Relaxed surfaces of TiSc2B4S (P-6m2)

Miller indices refer to the conventional cell with roughly a = 3.2 Å, c = 10.2 Å. A slab's termination, or an adsorbate's site, needn't be the most stable one. Unless it was free, the lattice is the bulk crystal's, which may come from another functional.

A (0001) slab (16 B, 4 S, 8 Sc and 4 Ti atoms), relaxed in r2SCAN:
32
Lattice="3.1714 0 0 0 5.493 0 0 0 35.2993" pbc="T T F"
S 1.586 4.587 7.54
Sc 0 5.435 9.229
Sc 1.586 2.819 9.257
B 0 1.824 10.908
B 1.586 0.913 10.955
B 0 3.664 10.956
B 1.586 4.579 10.999
Ti 1.586 2.737 12.542
Ti 0 0.004 12.555
B 0 1.83 14.123
B 1.586 4.574 14.126
B 1.586 0.914 14.167
B 0 3.661 14.167
Sc 1.586 2.744 15.852
Sc 0 5.492 15.855
S 1.586 4.575 17.648
S 0 1.829 17.651
Sc 1.586 2.745 19.445
Sc 0 5.491 19.447
B 1.586 0.914 21.133
B 0 3.66 21.132
B 0 1.828 21.173
B 1.586 4.577 21.177
Ti 1.586 2.751 22.745
Ti 0 5.483 22.757
B 1.586 0.918 24.344
B 0 1.833 24.301
B 0 3.66 24.344
B 1.586 4.571 24.391
Sc 0 0.073 26.042
Sc 1.586 2.688 26.07
S 0 1.84 27.759

A (0001) slab (8 B, 2 S, 4 Sc and 2 Ti atoms), relaxed in r2SCAN with the first 8 atoms held:
16
Lattice="3.1714 0 0 -1.5857 2.7465 0 0 0 33.5033" pbc="T T F"
Ti 0 0 12.55
B 0 1.831 14.126
B 1.586 0.916 14.165
Sc 0 0 15.854
S 0 1.831 17.65
Sc 0 0 19.446
B 1.586 0.916 21.135
B 0 1.831 21.173
S 0 1.831 7.53
Sc 0 0 9.061
B 1.586 0.916 10.969
B 0 1.831 10.995
Ti 0 0 22.748
B 1.586 0.916 24.342
B 0 1.831 24.348
Sc 0 0 26.037
